Relaxed surfaces of SrMgHf2O6 (P42/nmc)

Miller indices refer to the conventional cell with roughly a = 7.9 Å, c = 8.0 Å. A slab's termination, or an adsorbate's site, needn't be the most stable one. Unless it was free, the lattice is the bulk crystal's, which may come from another functional.

A (100) slab (16 Hf, 8 Mg, 48 O and 8 Sr atoms), relaxed in r2SCAN with the first 28 atoms held:
80
Lattice="7.9046 0 0 0 7.9603 0 0 0 29.7317" pbc="T T F"
O 0.499 5.97 13.13
O 3.454 5.97 13.13
O 1.976 0.641 13.21
O 5.928 4.259 13.153
Hf 0 0 13.628
Hf 3.952 0 13.628
Hf 0 3.98 13.628
Hf 3.952 3.98 13.628
O 5.928 7.32 14.047
O 4.451 1.99 14.127
O 7.406 1.99 14.127
O 1.976 3.701 14.104
Sr 1.976 1.79 15.605
Mg 5.928 1.99 15.605
O 4.371 4.621 15.605
O 7.486 4.621 15.605
Sr 1.976 5.77 15.605
Mg 5.928 5.97 15.605
O 0.476 7.681 15.605
O 3.477 7.681 15.605
O 4.451 1.99 17.082
O 7.406 1.99 17.082
O 1.976 3.701 17.105
O 5.928 7.32 17.162
Hf 0 0 17.581
Hf 3.952 0 17.581
Hf 0 3.98 17.581
Hf 3.952 3.98 17.581
Sr 1.976 1.632 7.649
Sr 1.976 5.85 7.644
O 0.493 7.697 7.694
O 3.46 7.697 7.694
O 4.477 4.445 7.802
O 7.38 4.445 7.802
Mg 5.928 5.738 8.082
Mg 5.928 2.972 8.196
O 1.976 3.684 9.007
O 4.436 2.028 9.187
O 7.421 2.028 9.187
O 5.928 7.267 9.311
Hf 3.974 0.042 9.575
Hf 7.882 0.042 9.575
Hf 0.117 4.027 9.743
Hf 3.835 4.027 9.743
O 1.976 0.676 10.05
O 5.928 4.24 10.085
O 0.541 5.983 10.164
O 3.411 5.983 10.164
Sr 5.928 2.169 11.646
O 4.397 0.272 11.651
O 7.46 0.272 11.651
Mg 1.976 1.926 11.663
O 0.445 3.308 11.666
O 3.508 3.308 11.666
Mg 1.976 6.171 11.674
Sr 5.928 6.194 11.655
O 1.976 0.632 17.993
O 5.928 4.22 18.12
O 0.492 5.98 18.091
O 3.46 5.98 18.091
O 4.442 0.291 19.555
O 7.415 0.291 19.555
Mg 1.976 1.879 19.594
O 0.464 3.317 19.566
O 3.488 3.317 19.566
Sr 5.928 2.206 19.678
Sr 5.928 6.082 19.686
Mg 1.976 6.247 19.718
O 1.976 0.26 20.889
O 0.358 5.94 21.031
O 3.594 5.94 21.031
O 5.928 4.16 21.304
Hf 4.006 0.032 21.444
Hf 7.851 0.032 21.444
Hf 0.136 3.904 21.461
Hf 3.816 3.904 21.461
O 4.179 1.948 21.891
O 7.678 1.948 21.891
O 5.928 7.506 21.862
O 1.976 3.856 22.199

A (112) slab (32 Hf, 16 Mg, 96 O and 16 Sr atoms), relaxed in r2SCAN with the first 68 atoms held:
160
Lattice="11.1788 0 0 0 13.7234 0 0 0 29.9254" pbc="T T F"
O 8.384 5.23 12.13
O 8.384 12.091 12.13
O 6.65 0.799 12.499
O 10.118 7.661 12.499
O 3.896 1.848 12.881
O 1.694 8.709 12.881
O 1.061 1.123 12.954
O 4.528 7.984 12.954
Hf 2.795 0.097 13.342
Hf 8.384 0.097 13.342
Mg 2.795 3.527 13.342
O 6.294 3.527 13.342
Mg 8.384 3.527 13.342
O 10.474 3.527 13.342
Hf 2.795 6.958 13.342
Hf 8.384 6.958 13.342
Mg 2.795 10.389 13.342
O 6.294 10.389 13.342
Mg 8.384 10.389 13.342
O 10.474 10.389 13.342
O 1.061 5.932 13.73
O 4.528 12.794 13.73
O 3.896 5.207 13.802
O 1.694 12.069 13.802
O 6.65 6.256 14.184
O 10.118 13.118 14.184
O 8.384 1.825 14.554
O 8.384 8.687 14.554
Sr 5.589 1.135 14.8
O 9.485 5.95 14.846
Sr 0 7.997 14.8
O 7.283 12.812 14.846
Hf 0 4.682 14.963
Hf 5.589 4.682 14.963
Hf 0 11.544 14.963
Hf 5.589 11.544 14.963
Sr 0 1.367 15.126
O 1.694 3.413 15.08
Sr 5.589 8.229 15.126
O 3.896 10.275 15.08
O 2.795 0.677 15.372
O 2.795 7.538 15.372
O 4.528 3.108 15.741
O 1.061 9.969 15.741
O 7.283 4.156 16.123
O 9.485 11.018 16.123
O 10.118 3.431 16.196
O 6.65 10.293 16.196
Hf 2.795 2.405 16.584
Hf 8.384 2.405 16.584
O 0.705 5.836 16.584
Mg 2.795 5.836 16.584
O 4.884 5.836 16.584
Mg 8.384 5.836 16.584
Hf 2.795 9.267 16.584
Hf 8.384 9.267 16.584
O 0.705 12.698 16.584
Mg 2.795 12.698 16.584
O 4.884 12.698 16.584
Mg 8.384 12.698 16.584
O 9.485 0.654 17.044
O 6.65 1.379 16.972
O 7.283 7.516 17.044
O 10.118 8.241 16.972
O 1.061 1.703 17.426
O 4.528 8.565 17.426
O 2.795 4.134 17.796
O 2.795 10.996 17.796
O 11.091 0.979 7.228
O 11.072 7.982 7.297
Sr 0.388 3.049 8.151
Sr 0.274 10.012 8.363
Hf 0.222 13.501 8.619
Hf 0.173 6.811 8.716
O 1.461 5.278 8.789
O 2.092 12.799 8.78
O 2.626 9.769 9.047
O 10.107 12.033 9.037
O 2.46 2.643 9.212
O 9.7 6.299 9.634
O 7.16 6.055 9.737
O 7.586 13.197 9.756
Mg 3.018 0.858 9.877
O 0.794 8.026 10.139
O 0.334 0.99 10.153
Hf 2.717 4.335 10.184
Hf 8.348 4.658 10.248
Mg 8.277 7.74 10.177
Mg 2.921 8.097 10.179
Hf 2.658 11.332 10.176
Hf 8.374 11.498 10.18
O 4.916 1.067 10.317
O 10.242 3.618 10.28
O 4.841 8.068 10.279
O 9.502 9.549 10.396
O 6.677 10.516 10.359
Mg 7.915 1.14 10.561
O 7.299 2.969 10.585
O 4.53 4.016 10.831
O 0.915 10.858 10.901
O 2.704 6.278 11.284
O 2.823 13.174 11.35
Sr 5.54 12.665 11.402
Hf 5.463 2.406 11.627
Sr 0.048 5.661 11.641
Sr 5.522 6.063 11.623
Hf 5.586 9.258 11.607
O 3.896 10.578 11.607
Hf 11.119 2.36 11.702
O 1.62 3.659 11.704
Hf 11.106 9.225 11.715
O 9.424 1.158 11.899
O 7.314 8.009 11.898
Sr -0.001 12.807 11.939
O 3.835 1.344 18.027
Sr 5.589 3.419 17.986
O 1.725 8.216 18.027
Hf 5.529 0.142 18.224
Hf 5.516 7.001 18.21
O 7.209 12.566 18.221
Hf 11.053 0.096 18.298
O 9.486 5.648 18.318
Hf 11.175 6.968 18.318
Sr 11.112 10.163 18.303
Sr 5.637 10.564 18.284
Sr 11.13 3.561 18.523
O 8.412 3.051 18.575
O 8.294 9.948 18.641
O 6.505 5.367 19.025
O 10.119 12.21 19.095
O 1.709 13.257 19.341
Mg 2.326 1.362 19.364
O 3.912 6.676 19.53
O 10.505 1.435 19.608
O 1.087 5.709 19.566
O 10.43 8.157 19.646
O 4.653 12.607 19.645
Hf 2.784 4.727 19.745
Hf 8.247 4.894 19.75
Mg 8.51 8.128 19.746
Mg 2.688 8.486 19.748
Hf 2.759 11.567 19.678
Hf 8.306 11.891 19.742
O 5.924 1.512 19.772
O 6.384 8.199 19.787
Mg 8.608 1.643 20.048
O 1.997 3.028 20.17
O 1.571 10.17 20.188
O 4.111 9.927 20.292
O 8.049 13.583 20.714
O 4.518 4.193 20.888
O 8.215 6.456 20.879
O 7.681 3.426 21.146
O 7.051 10.947 21.136
Hf 5.763 9.414 21.209
Hf 5.811 2.724 21.306
Sr 5.863 6.213 21.562
Sr 5.977 13.176 21.775
O 5.483 8.243 22.628
O 5.502 1.523 22.697

A (001) slab (16 Hf, 8 Mg, 48 O and 8 Sr atoms), relaxed in r2SCAN with the first 31 atoms held:
80
Lattice="7.9046 0 0 0 7.9046 0 0 0 30.171" pbc="T T F"
O 0.476 1.976 12.042
O 3.477 1.976 12.042
Hf 0 0 12.321
Hf 3.952 0 12.321
Hf 0 3.952 12.321
Hf 3.952 3.952 12.321
O 4.428 5.928 12.6
O 7.429 5.928 12.6
O 1.976 4.371 12.961
O 1.976 7.486 12.961
Sr 1.976 1.976 14.111
O 4.451 0.499 14.311
O 7.406 0.499 14.311
Mg 5.928 1.976 14.311
O 4.451 3.454 14.311
O 7.406 3.454 14.311
Mg 1.976 5.928 14.311
Sr 5.928 5.928 14.511
O 0.419 5.928 15.66
O 3.533 5.928 15.66
O 1.976 0.476 16.022
O 1.976 3.477 16.022
Hf 0 0 16.301
Hf 3.952 0 16.301
Hf 0 3.952 16.301
Hf 3.952 3.952 16.301
O 5.928 4.428 16.58
O 5.928 7.429 16.58
O 4.371 1.976 16.941
O 7.486 1.976 16.941
Sr 1.976 1.976 18.091
O 3.997 5.928 7.825
O 7.859 5.928 7.825
O 1.976 0.311 7.969
O 1.976 3.641 7.969
Hf 0.068 4.048 8.441
Hf 3.884 4.048 8.441
Hf 0.068 7.809 8.441
Hf 3.884 7.809 8.441
O 4.137 1.976 8.835
O 7.72 1.976 8.835
O 5.928 3.967 8.765
O 5.928 7.89 8.765
Mg 5.928 1.976 9.791
Sr 1.976 1.976 10.061
O 0.539 4.479 10.334
O 3.413 4.479 10.334
O 0.539 7.378 10.334
O 3.413 7.378 10.334
Sr 5.928 5.928 10.425
Mg 1.976 5.928 10.536
O 5.928 0.351 11.693
O 5.928 3.601 11.693
Mg 1.976 5.928 18.034
Mg 5.928 1.976 18.224
O 0.477 4.476 18.272
O 3.475 4.476 18.272
O 0.477 7.381 18.272
O 3.475 7.381 18.272
Sr 5.928 5.928 18.458
O 5.928 0.391 19.565
O 5.928 3.562 19.565
O 0.49 1.976 19.982
O 3.463 1.976 19.982
Hf 4.014 0.087 20.331
Hf 7.843 0.087 20.331
Hf 4.014 3.865 20.331
Hf 7.843 3.865 20.331
O 4.14 5.928 20.763
O 7.717 5.928 20.763
O 1.976 4.107 20.92
O 1.976 7.75 20.92
Mg 1.976 5.928 21.307
O 4.517 0.475 22.214
O 7.34 0.475 22.214
Sr 1.976 1.976 22.176
O 4.517 3.477 22.214
O 7.34 3.477 22.214
Mg 5.928 1.976 22.3
Sr 5.928 5.928 22.461

A (101) slab (16 Hf, 8 Mg, 48 O and 8 Sr atoms), relaxed in r2SCAN with the first 32 atoms held:
80
Lattice="7.9046 0 0 0 11.2183 0 0 0 26.0676" pbc="T T F"
O 5.928 2.704 10.962
Sr 1.976 5.526 11.569
O 5.928 9.006 11.569
Mg 1.976 0.059 11.71
Hf 0 2.864 11.71
Hf 3.952 2.864 11.71
Mg 5.928 5.668 11.71
Hf 0 8.473 11.71
Hf 3.952 8.473 11.71
Sr 5.928 0.201 11.851
O 1.976 7.94 11.851
O 1.976 3.023 12.459
O 4.451 4.627 12.759
O 7.406 4.627 12.759
O 0.499 10.236 12.759
O 3.454 10.236 12.759
O 4.428 1.669 13.309
O 7.429 1.669 13.309
O 4.371 7.535 13.564
O 7.486 7.535 13.564
O 1.976 5.825 13.98
Sr 1.976 8.351 14.374
O 5.928 10.547 14.361
Hf 0 0.079 14.515
Hf 3.952 0.079 14.515
Mg 1.976 2.883 14.515
Hf 0 5.688 14.515
Hf 3.952 5.688 14.515
Mg 5.928 8.493 14.515
O 1.976 0.828 14.669
Sr 5.928 3.025 14.656
O 5.928 5.551 15.049
O 0.26 7.536 8.142
O 3.693 7.536 8.142
O 4.286 1.972 8.213
O 7.571 1.972 8.213
O 1.976 11.181 8.272
O 1.976 5.346 8.409
Sr 1.976 2.909 8.532
O 5.928 5.093 8.488
Mg 1.976 8.644 8.782
Mg 5.928 2.92 8.855
Hf 3.959 5.769 8.877
Hf 7.898 5.769 8.877
Hf 0.062 0.224 8.994
Hf 3.891 0.224 8.994
Sr 5.928 8.505 8.98
O 5.928 10.929 9.052
O 0.397 9.525 9.96
O 3.555 9.525 9.96
O 0.399 4.082 10.132
O 3.553 4.082 10.132
O 0.509 1.064 10.731
O 3.443 1.064 10.731
O 4.422 6.671 10.66
O 7.435 6.671 10.66
O 0.425 3.785 15.402
O 3.527 3.785 15.402
O 0.497 9.678 15.676
O 3.455 9.678 15.676
O 0.432 6.758 16.214
O 3.52 6.758 16.214
O 4.411 1.146 16.269
O 7.446 1.146 16.269
O 5.928 8.199 16.733
Hf 0.119 3.084 17.237
Hf 3.834 3.084 17.237
Hf 0.028 8.637 17.238
Hf 3.925 8.637 17.238
Mg 5.928 0.067 17.347
O 5.928 3.254 17.368
Mg 1.976 5.991 17.44
Sr 1.976 11.201 17.419
Sr 5.928 5.712 17.547
O 1.976 2.335 17.669
O 1.976 8.292 17.913
O 0.355 4.81 18.075
O 3.598 4.81 18.075
O 4.355 10.266 18.182
O 7.502 10.266 18.182

A (100) slab (32 Hf, 16 Mg, 96 O and 16 Sr atoms), relaxed in r2SCAN with the first 64 atoms held:
160
Lattice="7.9603 0 0 0 15.8092 0 0 0 31.2092" pbc="T T F"
O 5.97 4.451 13.13
O 5.97 7.406 13.13
O 5.97 12.355 13.13
O 5.97 15.311 13.13
O 4.259 1.976 13.153
O 0.641 5.928 13.21
O 4.259 9.881 13.153
O 0.641 13.833 13.21
Hf 0 0 13.628
Hf 3.98 0 13.628
Hf 0 3.952 13.628
Hf 3.98 3.952 13.628
Hf 0 7.905 13.628
Hf 3.98 7.905 13.628
Hf 0 11.857 13.628
Hf 3.98 11.857 13.628
O 7.32 1.976 14.047
O 7.32 9.881 14.047
O 1.99 0.499 14.127
O 1.99 3.454 14.127
O 3.701 5.928 14.104
O 1.99 8.403 14.127
O 1.99 11.358 14.127
O 3.701 13.833 14.104
O 4.621 0.419 15.605
Mg 1.99 1.976 15.605
Mg 5.97 1.976 15.605
O 4.621 3.533 15.605
O 7.681 4.428 15.605
Sr 1.79 5.928 15.605
Sr 5.77 5.928 15.605
O 7.681 7.429 15.605
O 4.621 8.323 15.605
Mg 1.99 9.881 15.605
Mg 5.97 9.881 15.605
O 4.621 11.438 15.605
O 7.681 12.333 15.605
Sr 1.79 13.833 15.605
Sr 5.77 13.833 15.605
O 7.681 15.333 15.605
O 1.99 0.499 17.082
O 1.99 3.454 17.082
O 3.701 5.928 17.105
O 1.99 8.403 17.082
O 1.99 11.358 17.082
O 3.701 13.833 17.105
O 7.32 1.976 17.162
O 7.32 9.881 17.162
Hf 0 0 17.581
Hf 3.98 0 17.581
Hf 0 3.952 17.581
Hf 3.98 3.952 17.581
Hf 0 7.905 17.581
Hf 3.98 7.905 17.581
Hf 0 11.857 17.581
Hf 3.98 11.857 17.581
O 0.641 5.928 18
O 0.641 13.833 18
O 4.259 1.976 18.057
O 5.97 4.451 18.079
O 5.97 7.406 18.079
O 4.259 9.881 18.057
O 5.97 12.355 18.079
O 5.97 15.311 18.079
Sr 5.913 13.583 7.509
O 7.745 12.216 7.685
Sr 1.63 13.828 7.707
O 7.632 15.188 7.668
O 4.377 8.571 7.811
O 4.422 11.45 7.773
Mg 2.937 9.932 8.227
Mg 5.627 9.981 8.235
O 3.835 13.956 8.848
O 3.733 5.811 9.004
O 2.008 0.189 9.211
O 1.97 8.445 9.239
O 7.295 9.78 9.244
O 2.047 11.458 9.21
O 7.475 2.042 9.365
O 1.973 3.571 9.39
Hf 7.921 0.078 9.47
Hf 4.037 7.651 9.533
Hf 0.046 11.802 9.596
Hf 4.026 12.068 9.727
Hf 0.057 3.923 9.779
Hf 3.906 4.024 9.799
Hf 0.089 7.9 9.796
Hf 3.914 15.758 9.832
O 4.212 1.949 9.976
O 4.271 9.999 10.029
O 6.001 12.377 10.14
O 0.527 13.773 10.116
O 5.955 4.365 10.209
O 0.512 5.955 10.178
O 5.996 7.444 10.176
O 5.937 15.367 10.166
Sr 2.124 1.934 11.592
Sr 6.163 1.924 11.573
Mg 6.05 5.918 11.61
O 3.356 7.469 11.627
O 0.317 8.392 11.645
Sr 2.262 9.9 11.578
Sr 6.135 9.884 11.631
Mg 1.85 13.854 11.637
Mg 6.317 13.876 11.591
O 0.269 0.39 11.65
O 0.282 3.487 11.664
O 3.336 4.415 11.668
Mg 1.976 5.971 11.666
O 0.267 11.339 11.661
O 3.295 12.358 11.659
O 3.294 15.366 11.662
O 0.267 3.434 19.548
O 3.294 7.461 19.547
O 0.282 11.392 19.545
O 3.336 12.32 19.542
Mg 1.976 13.875 19.543
O 0.317 0.488 19.565
Sr 2.262 1.995 19.631
Sr 6.135 1.98 19.579
O 3.295 4.453 19.551
Mg 1.85 5.95 19.572
Mg 6.317 5.971 19.618
O 0.269 8.294 19.559
Sr 2.124 9.839 19.617
Sr 6.163 9.829 19.636
Mg 6.05 13.822 19.599
O 3.356 15.374 19.582
O 5.937 7.462 21.044
O 5.955 12.27 21.001
O 0.512 13.86 21.032
O 5.996 15.349 21.033
O 6.001 4.472 21.07
O 0.527 5.869 21.093
O 4.271 2.095 21.181
O 4.212 9.854 21.233
Hf 3.914 7.854 21.377
Hf 0.057 11.828 21.431
Hf 3.906 11.928 21.41
Hf 0.089 15.805 21.413
Hf 4.026 4.163 21.482
Hf 0.046 3.897 21.613
Hf 7.921 7.982 21.739
Hf 4.037 15.555 21.676
O 7.475 9.946 21.845
O 1.973 11.476 21.819
O 1.97 0.54 21.971
O 7.295 1.876 21.965
O 2.047 3.553 21.999
O 2.008 8.093 21.998
O 3.733 13.715 22.205
O 3.835 6.051 22.361
Mg 2.937 2.027 22.982
Mg 5.627 2.077 22.974
O 4.377 0.666 23.399
O 4.422 3.546 23.436
O 7.745 4.311 23.524
Sr 1.63 5.923 23.503
O 7.632 7.284 23.541
Sr 5.913 5.678 23.7
